Relaxed structures from a DFT study of N on O's site in amorphous In-Ga-Zn oxide (In:Ga:Zn = 4:2:3)

They can include metastable forms and reference structures, such as a clean host or a free molecule. Learned potentials proposed many of the starting structures, and made any amorphous part.

A periodic cell (Ga16In32NO95Zn24, charge +1), relaxed in r2SCAN:
168
Lattice="12.8314 0 0 0 12.8314 0 0 0 12.8314" pbc="T T T"
Zn 0.644 1.549 0.104
O 4.747 2.641 0.124
Zn 8.665 6.909 0.058
N 9.393 5.132 0.242
Zn 7.234 9.698 0.236
O 0.744 12.328 0.23
O 12.496 4.524 0.262
In 6.695 1.715 0.38
O 5.383 10.377 0.358
O 2.223 9.339 0.454
O 9.644 12.489 0.461
Zn 4.116 8.909 0.593
O 6.207 5.528 0.686
O 8.638 2.473 0.829
O 2.063 6.516 1.029
O 1.957 2.329 1.095
In 1.758 4.39 1.071
O 7.745 8.098 1.131
In 3.644 1.056 1.241
Zn 5.19 4.076 1.456
O 11.858 7.166 1.483
O 5.719 0.422 1.587
In 10.444 1.606 1.59
In 1.642 10.959 1.624
O 9.215 4.916 1.748
Zn 11.378 9.121 1.701
O 7.647 10.792 1.816
Zn 6.499 6.881 2.065
O 4.758 7.836 2.19
O 3.496 11.75 2.223
In 11.36 5.086 2.262
In 5.657 11.293 2.331
O 6.494 2.988 2.435
Zn 3.56 6.365 2.389
In 9.396 11.649 2.411
O 11.276 12.686 2.431
O 3.562 4.46 2.454
Ga 8.294 3.315 2.623
O 0.353 9.478 2.61
In 0.87 7.395 2.673
O 11.231 3.091 2.856
Zn 8.002 8.995 2.916
O 0.589 5.217 2.995
O 9.972 9.639 2.993
O 3.842 1.494 3.362
O 8.996 1.638 3.397
O 1.155 11.925 3.525
Zn 5.814 1.424 3.56
O 7.628 7.15 3.667
O 6.16 9.694 3.759
O 10.76 6.295 3.939
Ga 12.337 12.645 3.874
Zn 3.46 3.252 4.05
O 2.666 7.314 3.952
O 8.699 4.235 4.233
Ga 8.97 6.076 4.191
In 4.439 8.558 4.165
O 5.51 12.343 4.274
In 3.314 12.407 4.279
O 8.611 11.777 4.398
O 1.605 2.831 4.477
Ga 0.683 4.376 4.62
In 0.643 10.076 4.672
O 0.192 7.892 4.844
O 3.026 10.143 4.838
In 10.551 2.683 4.859
Zn 10.001 10.121 4.971
O 11.646 11.276 4.99
Ga 8.35 0.682 5.078
O 12.309 1.168 5.113
O 6.926 1.984 5.22
O 5.372 7.126 5.337
In 6.777 10.963 5.379
O 11.935 4.09 5.538
Ga 1.166 1.614 5.768
O 4.135 3.704 5.812
Zn 7.671 3.673 5.839
In 11.324 7.032 5.848
O 2.167 0.116 5.939
Zn 5.042 5.358 5.9
O 9.095 6.716 6.021
In 1.827 7.214 5.985
O 9.839 1.085 6.055
O 1.504 5.194 6.107
O 8.227 9.458 6.052
In 7.132 7.594 6.297
O 11.018 9.022 6.541
Zn 11.231 12.645 6.457
O 6.87 5.191 6.717
Ga 3.431 9.96 6.663
O 1 10.274 6.738
O 5.279 10.283 6.657
O 7.379 12.667 6.675
Zn 6.099 1.524 6.923
O 9.411 3.5 6.877
O 3.374 8.137 6.961
O 4.543 0.571 7.426
O 1.165 2.494 7.429
Zn 9.349 5.362 7.353
In 2.823 4.056 7.465
In 12.418 4.028 7.571
Ga 12.536 9.345 7.65
Zn 9.442 9.531 7.639
Zn 1.659 12.021 7.612
O 11.316 5.885 7.685
O 0.521 7.703 7.705
O 10.082 11.52 7.849
O 4.354 5.507 7.889
O 12.547 12.733 7.945
O 3.202 10.884 8.239
Ga 8.423 12.264 8.158
O 6.165 7.758 8.345
Ga 4.331 7.29 8.361
In 5.309 11.558 8.352
O 6.64 2.638 8.546
In 6.311 4.729 8.732
In 9.399 2.715 8.802
O 7.317 10.947 8.795
O 11.606 2.587 8.887
O 1.19 4.824 8.877
Ga 3.78 1.264 8.954
O 8.48 4.998 9.089
O 2.098 0.496 9.249
Ga 0.284 1.359 9.173
O 9.132 8.49 9.24
Ga 11.505 11.724 9.237
O 8.483 0.868 9.328
In 0.076 6.542 9.306
O 11.841 9.871 9.274
O 3.57 3.05 9.351
O 3.176 7.652 9.737
Zn 3.224 9.591 9.836
O 5.199 0.466 9.932
In 7.021 9.079 9.866
Ga 6.843 1.482 10.113
In 9.337 6.532 10.111
O 5.114 10.263 10.187
Zn 1.952 3.757 10.347
O 11.433 5.488 10.477
O 12.573 12.74 10.484
O 5.437 5.128 10.575
O 1.665 10.309 10.623
O 10.261 11.613 10.693
O 0.704 2.396 10.822
O 9.764 3.086 10.838
In 10.242 9.519 10.93
O 7.448 7.184 11.138
In 1.773 12.264 11.108
O 0.649 7.371 11.241
In 11.729 3.385 11.305
O 7.072 2.872 11.405
Zn 4.476 3.685 11.375
O 8.165 10.053 11.453
O 6.972 0.179 11.704
In 2.696 6.811 11.697
O 10.223 7.598 11.716
In 5.19 11.818 11.651
Zn 8.584 12.012 11.677
O 2.713 4.692 11.852
Ga 5.947 6.344 11.859
Zn 0.72 9.32 11.954
Ga 8.633 3.638 12.148
O 4.575 7.521 12.145
O 3.447 12.79 12.219
In 11.899 6.449 12.356
In 11.54 12.195 12.386
O 11.722 9.936 12.639
O 11.602 1.632 12.69

A periodic cell (Ga16In32NO95Zn24, charge +1), relaxed in HSE06:
168
Lattice="12.8314 0 0 0 12.8314 0 0 0 12.8314" pbc="T T T"
O 4.763 2.65 0.091
Zn 8.652 6.886 0.054
N 9.401 5.107 0.216
Zn 7.223 9.695 0.234
O 12.507 4.54 0.289
O 0.723 12.293 0.282
In 6.699 1.726 0.355
O 5.375 10.39 0.355
Zn 0.578 1.44 0.485
O 2.221 9.338 0.462
O 9.662 12.473 0.473
Zn 4.119 8.906 0.587
O 6.216 5.544 0.676
O 8.639 2.46 0.814
O 2.047 6.517 1.029
O 1.995 2.352 1.113
In 1.772 4.406 1.051
O 7.752 8.099 1.118
In 3.68 1.071 1.233
Zn 5.2 4.084 1.427
O 11.853 7.151 1.483
O 5.73 0.427 1.561
In 10.398 1.588 1.627
In 1.662 10.928 1.648
O 9.262 4.886 1.691
Zn 11.389 9.11 1.704
O 7.645 10.797 1.808
Zn 6.494 6.898 2.052
O 4.754 7.841 2.2
O 3.499 11.753 2.229
In 11.359 5.088 2.293
In 5.663 11.305 2.322
O 6.502 2.991 2.405
O 3.571 4.475 2.421
Zn 3.538 6.381 2.389
In 9.395 11.626 2.41
O 11.251 12.694 2.473
Ga 8.293 3.333 2.608
O 0.363 9.452 2.624
In 0.865 7.381 2.683
O 11.226 3.085 2.856
Zn 7.999 8.994 2.905
O 0.579 5.226 3
O 9.973 9.641 2.991
O 3.855 1.494 3.348
O 8.982 1.661 3.389
Zn 5.825 1.432 3.547
O 1.145 11.896 3.524
O 7.638 7.152 3.643
O 6.151 9.711 3.753
Ga 12.334 12.618 3.896
Zn 3.46 3.262 4.021
O 10.742 6.288 3.963
O 2.659 7.328 3.96
O 8.675 4.253 4.214
Ga 8.951 6.086 4.221
In 4.448 8.556 4.165
O 5.513 12.343 4.257
In 3.33 12.404 4.268
O 1.605 2.833 4.439
O 8.598 11.785 4.378
Ga 0.692 4.377 4.615
In 0.647 10.061 4.678
In 10.575 2.669 4.849
O 3.042 10.133 4.839
O 0.185 7.886 4.863
Zn 9.996 10.126 4.971
O 11.65 11.259 5.007
Ga 8.351 0.684 5.069
O 12.338 1.151 5.118
O 6.923 1.975 5.215
O 5.4 7.161 5.354
In 6.771 10.97 5.369
O 11.95 4.065 5.525
Ga 1.197 1.623 5.742
Zn 7.674 3.668 5.832
O 4.12 3.751 5.782
O 2.187 0.117 5.913
Zn 5.062 5.384 5.921
In 11.314 7.03 5.856
O 9.858 1.081 6.009
O 9.071 6.719 6.043
In 1.815 7.221 5.996
O 1.511 5.208 6.085
O 8.223 9.473 6.062
In 7.133 7.624 6.339
O 11.015 9.008 6.548
Zn 11.248 12.655 6.474
O 6.873 5.181 6.741
Ga 3.452 9.949 6.656
O 0.993 10.26 6.73
O 5.288 10.307 6.659
O 7.395 12.665 6.657
Zn 6.097 1.503 6.921
O 9.381 3.483 6.885
O 3.367 8.13 6.965
O 1.224 2.521 7.381
In 2.836 4.071 7.441
Zn 9.351 5.341 7.363
O 4.541 0.557 7.45
In 12.453 4.021 7.543
Ga 12.536 9.337 7.649
Zn 9.456 9.542 7.646
Zn 1.67 12.023 7.597
O 11.324 5.861 7.656
O 0.514 7.699 7.731
O 4.36 5.512 7.902
O 10.078 11.534 7.862
O 12.562 12.703 7.964
O 3.199 10.873 8.222
Ga 8.415 12.268 8.151
O 6.156 7.799 8.348
Ga 4.33 7.293 8.368
In 5.291 11.558 8.363
O 6.562 2.625 8.546
O 11.601 2.515 8.707
In 6.324 4.703 8.737
In 9.477 2.687 8.795
O 1.194 4.851 8.831
O 7.298 10.973 8.801
Ga 3.773 1.27 8.965
O 8.492 5.003 9.115
Ga 0.261 1.356 9.165
O 9.119 8.502 9.248
Ga 11.508 11.712 9.249
O 2.089 0.507 9.262
O 8.471 0.894 9.29
In 0.049 6.523 9.306
O 11.832 9.867 9.269
O 3.558 3.054 9.354
O 3.198 7.676 9.752
Zn 3.205 9.615 9.84
O 5.184 0.476 9.95
In 7.015 9.108 9.862
Ga 6.837 1.485 10.094
In 9.302 6.554 10.12
O 5.11 10.287 10.194
Zn 1.922 3.77 10.304
O 11.446 5.487 10.492
O 12.557 12.742 10.508
O 5.458 5.112 10.571
O 0.636 2.448 10.715
O 1.679 10.366 10.663
O 10.257 11.603 10.699
O 9.854 3.039 10.833
In 10.229 9.518 10.936
O 7.428 7.199 11.133
In 1.751 12.319 11.137
O 0.642 7.368 11.242
Zn 4.434 3.682 11.329
O 7.126 2.855 11.383
In 11.769 3.38 11.426
O 8.158 10.052 11.45
O 6.966 0.177 11.697
In 2.679 6.811 11.687
O 10.214 7.597 11.704
In 5.177 11.834 11.655
Zn 8.576 12.005 11.697
O 2.683 4.699 11.827
Ga 5.937 6.34 11.849
Zn 0.726 9.328 11.948
Ga 8.685 3.599 12.115
O 4.549 7.488 12.162
O 3.436 12.797 12.238
In 11.885 6.452 12.355
In 11.534 12.181 12.379
O 11.711 9.934 12.633
O 11.63 1.619 12.781

A periodic cell (Ga16In32NO95Zn24, net moment 1 μB), relaxed in r2SCAN:
168
Lattice="12.8314 0 0 0 12.8314 0 0 0 12.8314" pbc="T T T"
O 11.681 1.538 0.054
O 4.803 2.7 0.115
Zn 7.307 9.469 0.196
In 6.762 1.759 0.309
O 5.45 10.306 0.305
O 0.715 12.25 0.289
O 12.384 4.456 0.47
O 2.204 9.324 0.462
O 9.598 12.515 0.454
Zn 4.086 8.944 0.588
Zn 0.581 1.322 0.735
O 8.654 2.709 0.731
O 6.339 5.621 0.75
Zn 8.435 6.179 0.817
In 1.74 4.379 1.119
O 1.968 6.491 1.051
In 3.74 1.073 1.223
O 2.004 2.322 1.196
O 7.839 7.935 1.216
Zn 5.241 4.143 1.446
O 11.773 7.133 1.416
O 5.809 0.414 1.514
In 10.272 1.564 1.61
Zn 11.359 9.103 1.653
In 1.667 10.909 1.655
O 7.682 10.651 1.773
O 9.123 5.072 2.234
O 4.678 7.878 2.227
O 3.537 11.736 2.188
In 11.339 5.024 2.331
Zn 6.392 7.026 2.264
In 5.715 11.245 2.267
O 6.502 3.044 2.434
Zn 3.476 6.399 2.393
In 9.375 11.616 2.39
O 11.251 12.688 2.444
O 3.609 4.486 2.475
O 0.321 9.448 2.605
Ga 8.291 3.345 2.728
In 0.785 7.362 2.702
O 11.094 3.019 2.921
Zn 8.085 8.939 2.946
O 0.583 5.181 3.025
O 10.011 9.619 2.993
O 8.755 1.5 3.226
O 3.924 1.48 3.345
Zn 5.915 1.394 3.479
O 1.141 11.94 3.481
O 6.15 9.624 3.744
O 7.667 7.109 3.815
Ga 12.322 12.656 3.885
O 10.834 6.249 4.002
O 2.596 7.344 3.951
Zn 3.54 3.228 4.053
Ga 9.03 5.904 4.116
In 4.38 8.557 4.226
O 5.567 12.306 4.18
In 3.367 12.386 4.241
O 8.638 11.726 4.364
O 1.679 2.811 4.45
O 8.767 4.047 4.46
Ga 0.772 4.366 4.646
In 0.632 10.071 4.648
O 2.993 10.165 4.793
O 0.151 7.892 4.872
Ga 8.272 0.644 5.049
In 10.577 2.749 4.975
Zn 10.003 10.141 4.963
O 11.666 11.283 5.005
O 12.34 1.181 5.135
O 6.88 1.987 5.218
O 5.33 7.02 5.252
In 6.776 10.901 5.344
O 12.044 4.105 5.596
Ga 1.22 1.609 5.756
O 2.166 0.069 5.88
O 9.81 1.08 5.949
O 4.278 3.505 5.912
Zn 5.067 5.276 5.917
In 11.286 7.017 5.902
Zn 7.712 3.574 6.034
O 1.732 5.185 6.015
O 9.142 6.606 6.032
In 1.783 7.222 6.013
O 8.225 9.401 5.998
In 7.173 7.479 6.144
O 11.005 9.033 6.543
Zn 11.221 12.671 6.453
Ga 3.347 9.996 6.645
O 5.19 10.369 6.59
O 7.373 12.577 6.557
Zn 5.599 1.953 6.685
O 6.875 5.166 6.732
O 1.045 10.229 6.708
O 3.378 8.16 6.89
O 9.486 3.492 6.991
O 4.428 0.65 7.399
O 1.274 2.506 7.399
In 2.856 4.072 7.516
Zn 9.343 5.371 7.481
In 12.487 4.035 7.633
Ga 12.541 9.35 7.625
Zn 9.4 9.514 7.596
Zn 1.655 12.031 7.593
O 0.485 7.69 7.736
O 11.319 5.852 7.768
O 10.062 11.553 7.821
O 4.372 5.524 7.878
O 12.568 12.695 7.924
Ga 8.382 12.284 8.053
O 6.177 7.81 8.191
O 3.175 10.906 8.23
Ga 4.375 7.339 8.281
In 5.261 11.655 8.267
O 6.379 2.678 8.451
O 11.677 2.452 8.71
In 9.576 2.619 8.832
In 6.3 4.753 8.777
O 1.25 4.94 8.78
O 7.243 11.062 8.799
Ga 3.732 1.308 8.976
O 8.426 5.004 9.15
O 2.092 0.466 9.243
O 8.406 0.918 9.184
Ga 0.316 1.323 9.163
O 8.976 8.559 9.195
O 11.862 9.917 9.227
Ga 11.486 11.742 9.217
O 3.525 3.078 9.441
In 12.706 6.585 9.364
O 3.323 7.711 9.733
In 6.939 9.176 9.772
Zn 3.204 9.638 9.835
O 5.151 0.462 9.897
Ga 6.767 1.494 9.943
O 5.082 10.316 10.15
Zn 1.793 3.863 10.315
In 8.988 6.65 10.293
O 12.542 12.737 10.497
O 0.768 2.33 10.743
O 5.434 5.136 10.652
O 12.003 5.083 10.659
O 1.688 10.389 10.675
O 10.241 11.608 10.668
In 10.269 9.479 10.821
O 9.95 2.764 10.872
O 10.85 7.488 10.887
O 7.169 7.454 11.074
O 7.076 2.827 11.244
O 0.74 7.421 11.228
In 1.747 12.357 11.161
Zn 4.372 3.672 11.325
In 11.875 3.187 11.518
O 8.227 10.017 11.46
O 6.973 0.186 11.647
In 2.688 6.778 11.624
In 5.213 11.815 11.639
Zn 8.545 11.956 11.66
Ga 8.651 3.579 11.844
O 2.629 4.668 11.868
Ga 5.916 6.403 11.9
Zn 0.719 9.334 11.934
N 9.02 5.397 12.033
O 3.473 12.809 12.232
In 12.027 6.396 12.316
O 4.468 7.41 12.324
In 11.503 12.162 12.368
O 11.677 9.912 12.613

A periodic cell (Ga16In32NO95Zn24, net moment 1 μB), relaxed in HSE06:
168
Lattice="12.8314 0 0 0 12.8314 0 0 0 12.8314" pbc="T T T"
O 11.667 1.573 0.021
O 4.821 2.702 0.119
Zn 7.295 9.453 0.191
In 6.752 1.738 0.293
O 5.437 10.316 0.312
O 0.736 12.281 0.29
O 12.381 4.5 0.436
O 2.184 9.364 0.458
O 9.624 12.518 0.464
Zn 0.589 1.374 0.646
Zn 4.064 8.959 0.589
O 8.642 2.658 0.702
O 6.287 5.654 0.77
Zn 8.384 6.153 0.85
O 1.951 6.494 1.044
In 1.748 4.394 1.106
In 3.744 1.077 1.217
O 2.022 2.347 1.15
O 7.828 7.934 1.237
O 11.801 7.137 1.446
O 5.806 0.423 1.525
Zn 5.256 4.133 1.461
In 10.283 1.565 1.591
Zn 11.38 9.108 1.662
In 1.653 10.922 1.665
O 7.684 10.666 1.765
O 9.133 5.045 2.24
O 4.662 7.895 2.235
O 3.528 11.74 2.188
In 11.346 5.034 2.32
Zn 6.38 7.051 2.29
In 5.723 11.252 2.26
Zn 3.462 6.414 2.378
In 9.376 11.613 2.388
O 6.52 3.047 2.455
O 3.61 4.501 2.461
O 11.238 12.691 2.451
O 0.34 9.435 2.628
Ga 8.302 3.338 2.744
In 0.785 7.355 2.713
O 11.127 3.024 2.871
Zn 8.094 8.942 2.938
O 0.583 5.18 3.015
O 10.011 9.632 2.991
O 3.923 1.473 3.333
O 8.82 1.534 3.251
Zn 5.914 1.393 3.484
O 1.128 11.909 3.492
O 6.151 9.632 3.739
O 7.686 7.092 3.828
Ga 12.313 12.624 3.88
Zn 3.529 3.227 4.021
O 10.841 6.228 4.006
O 2.592 7.343 3.953
Ga 9.042 5.886 4.137
In 4.382 8.563 4.221
O 5.562 12.295 4.172
In 3.38 12.374 4.228
O 8.632 11.745 4.35
O 1.672 2.809 4.408
O 8.805 4.033 4.476
Ga 0.767 4.357 4.629
In 0.628 10.058 4.659
O 3.002 10.152 4.794
In 10.591 2.707 4.896
O 0.156 7.881 4.888
Zn 9.99 10.14 4.966
O 11.656 11.265 5.011
Ga 8.287 0.644 5.074
O 12.353 1.148 5.122
O 6.9 1.98 5.231
O 5.341 7.049 5.251
In 6.779 10.897 5.336
O 12.045 4.034 5.561
Ga 1.238 1.601 5.711
O 2.187 0.066 5.855
O 4.271 3.519 5.883
Zn 5.073 5.291 5.906
In 11.29 7.007 5.887
O 9.829 1.102 5.964
O 1.702 5.185 6.013
In 1.792 7.217 6.003
O 8.236 9.395 5.999
Zn 7.755 3.576 6.061
O 9.16 6.589 6.05
In 7.191 7.456 6.142
O 7.4 12.551 6.549
Zn 11.235 12.663 6.462
O 11.021 8.996 6.568
Ga 3.365 9.988 6.635
O 5.195 10.391 6.583
Zn 5.584 1.983 6.675
O 6.864 5.169 6.699
O 1.025 10.22 6.706
O 3.376 8.157 6.887
O 9.486 3.504 7.061
O 1.322 2.516 7.33
O 4.437 0.658 7.404
In 2.871 4.059 7.482
Zn 9.416 5.386 7.547
In 12.516 3.972 7.575
Ga 12.551 9.32 7.646
Zn 9.416 9.472 7.611
Zn 1.65 12.029 7.57
O 11.413 5.821 7.714
O 0.552 7.693 7.764
O 10.065 11.541 7.835
O 4.368 5.52 7.869
O 12.57 12.662 7.95
Ga 8.378 12.242 8.055
O 6.168 7.819 8.189
O 3.171 10.909 8.207
Ga 4.374 7.334 8.274
In 5.246 11.66 8.26
O 6.383 2.712 8.431
O 11.723 2.405 8.676
In 9.643 2.493 8.79
In 6.317 4.789 8.757
O 1.265 4.856 8.778
O 7.21 11.056 8.785
Ga 3.731 1.299 8.976
O 8.363 5.198 9.133
O 8.389 0.891 9.169
Ga 0.299 1.268 9.23
O 8.976 8.585 9.243
O 11.847 9.875 9.245
Ga 11.493 11.696 9.23
O 2.089 0.476 9.272
In 0.005 6.49 9.31
O 3.544 3.068 9.428
O 3.314 7.694 9.724
In 6.92 9.197 9.766
Zn 3.203 9.627 9.812
O 5.161 0.464 9.883
Ga 6.753 1.51 9.898
O 5.065 10.334 10.143
Zn 1.856 3.785 10.312
In 8.894 6.709 10.402
O 12.566 12.698 10.513
O 11.917 5.178 10.639
O 5.467 5.156 10.651
O 1.694 10.379 10.66
O 10.257 11.62 10.684
O 0.719 2.347 10.768
O 9.964 2.807 10.81
In 10.222 9.514 10.873
O 7.087 7.55 11.135
O 7.063 2.793 11.22
O 0.709 7.423 11.196
In 1.777 12.319 11.177
Zn 4.414 3.697 11.33
O 10.6 7.559 11.256
In 11.857 3.269 11.506
O 8.191 10.063 11.464
In 2.654 6.777 11.615
In 5.224 11.807 11.636
O 6.956 0.174 11.662
Zn 8.548 11.977 11.694
Ga 8.638 3.523 11.817
O 2.634 4.678 11.85
Ga 5.873 6.432 11.917
Zn 0.707 9.352 11.927
N 8.876 5.344 12.042
O 3.494 12.813 12.225
In 12.011 6.451 12.321
O 4.407 7.41 12.334
In 11.52 12.174 12.38
O 11.703 9.967 12.644

A periodic cell (Ga16In32NO95Zn24, charge -1), relaxed in r2SCAN:
168
Lattice="12.8314 0 0 0 12.8314 0 0 0 12.8314" pbc="T T T"
O 11.704 1.481 0.089
O 4.806 2.719 0.071
Zn 7.314 9.455 0.192
In 6.801 1.83 0.295
O 5.46 10.312 0.295
O 0.711 12.207 0.291
O 12.386 4.378 0.491
O 2.218 9.287 0.457
O 9.602 12.501 0.459
Zn 4.114 8.933 0.593
O 6.354 5.605 0.729
Zn 8.489 6.188 0.728
Zn 0.6 1.261 0.789
O 8.708 2.751 0.759
In 1.703 4.371 1.113
O 2.001 6.474 1.091
In 3.763 1.099 1.198
O 2.005 2.308 1.201
O 7.854 7.926 1.212
Zn 5.23 4.148 1.423
O 11.759 7.089 1.372
O 5.821 0.428 1.454
In 10.274 1.553 1.627
Zn 11.334 9.042 1.63
In 1.686 10.878 1.642
O 7.687 10.646 1.77
Zn 6.425 6.982 2.239
O 4.709 7.851 2.225
O 3.55 11.723 2.183
In 11.309 5.026 2.316
O 9.08 5.103 2.255
In 5.729 11.265 2.25
O 6.511 3.046 2.403
Zn 3.491 6.38 2.422
In 9.384 11.599 2.392
O 3.614 4.466 2.484
O 11.25 12.685 2.464
O 0.308 9.433 2.58
Ga 8.304 3.358 2.722
In 0.773 7.344 2.666
O 11.053 3.027 2.946
Zn 8.072 8.93 2.946
O 0.563 5.171 3.022
O 10.01 9.601 2.989
O 8.713 1.478 3.213
O 3.94 1.48 3.331
Zn 5.935 1.409 3.465
O 1.147 11.926 3.467
O 6.146 9.642 3.739
O 7.649 7.116 3.831
O 2.588 7.372 3.936
Ga 12.333 12.648 3.894
O 10.825 6.237 4.015
Zn 3.548 3.22 4.065
Ga 9.015 5.907 4.117
In 4.389 8.557 4.206
O 5.588 12.324 4.16
In 3.377 12.386 4.227
O 1.681 2.799 4.447
O 8.654 11.716 4.37
O 8.764 4.041 4.473
Ga 0.788 4.366 4.642
In 0.637 10.052 4.624
O 3.006 10.167 4.789
O 0.141 7.884 4.861
Ga 8.277 0.652 5.032
In 10.582 2.784 5.01
Zn 10.007 10.136 4.96
O 11.676 11.275 5.007
O 12.348 1.178 5.138
O 6.877 1.999 5.227
O 5.312 7.026 5.266
In 6.776 10.91 5.343
O 12.073 4.118 5.619
Ga 1.223 1.61 5.765
O 2.183 0.074 5.87
O 9.814 1.095 5.935
O 4.288 3.495 5.926
Zn 5.052 5.281 5.934
In 11.281 7.008 5.912
Zn 7.71 3.584 6.049
O 1.817 5.184 5.951
O 9.13 6.607 6.046
In 1.779 7.218 6.003
O 8.201 9.398 6.006
In 7.157 7.476 6.159
Zn 11.219 12.68 6.449
O 10.98 9.038 6.528
O 7.382 12.587 6.545
Ga 3.354 9.989 6.644
O 5.186 10.4 6.593
Zn 5.608 1.954 6.705
O 6.867 5.176 6.746
O 1.044 10.232 6.684
O 3.359 8.159 6.908
O 9.479 3.51 7.015
O 4.431 0.658 7.427
O 1.272 2.497 7.411
In 2.861 4.07 7.533
Zn 9.331 5.395 7.522
Ga 12.528 9.364 7.591
Zn 9.378 9.509 7.597
Zn 1.667 12.027 7.581
In 12.481 4.062 7.668
O 0.449 7.694 7.704
O 11.301 5.858 7.785
O 10.056 11.569 7.815
O 4.373 5.531 7.889
O 12.583 12.694 7.911
Ga 8.374 12.298 8.054
O 6.138 7.827 8.206
O 3.167 10.889 8.235
Ga 4.337 7.339 8.317
In 5.246 11.669 8.289
O 6.381 2.69 8.478
O 11.678 2.429 8.663
O 1.277 5.013 8.686
In 6.292 4.761 8.796
O 7.231 11.081 8.806
In 9.589 2.625 8.855
Ga 3.736 1.33 9.006
Ga 0.35 1.34 9.13
O 2.109 0.443 9.236
O 8.409 0.931 9.18
O 8.408 5.016 9.185
O 8.931 8.562 9.193
O 11.861 9.936 9.196
Ga 11.489 11.761 9.207
O 3.487 3.093 9.441
In 12.679 6.654 9.393
O 3.279 7.714 9.763
In 6.92 9.183 9.775
O 5.166 0.506 9.929
Zn 3.188 9.641 9.859
Ga 6.803 1.545 9.99
O 5.069 10.345 10.165
Zn 1.593 4.031 10.334
In 8.948 6.624 10.391
O 12.539 12.744 10.494
O 12.282 4.961 10.618
O 0.8 2.326 10.708
O 5.411 5.119 10.657
O 10.914 7.469 10.657
O 1.659 10.369 10.703
O 10.239 11.603 10.653
In 10.27 9.465 10.761
O 9.988 2.735 10.883
O 7.127 7.465 11.093
In 1.736 12.347 11.153
O 7.213 2.897 11.274
Zn 4.264 3.683 11.286
O 0.648 7.384 11.308
O 8.235 10.014 11.46
O 7.003 0.228 11.644
In 11.9 3.11 11.551
In 2.599 6.81 11.712
In 5.231 11.856 11.651
Zn 8.55 11.955 11.659
Ga 8.803 3.709 11.894
O 2.582 4.679 11.874
Ga 5.878 6.386 11.899
Zn 0.679 9.278 11.94
N 9.481 5.448 12.112
In 11.682 6.215 12.249
O 3.458 12.8 12.236
O 4.434 7.391 12.327
In 11.499 12.133 12.36
O 11.629 9.88 12.588
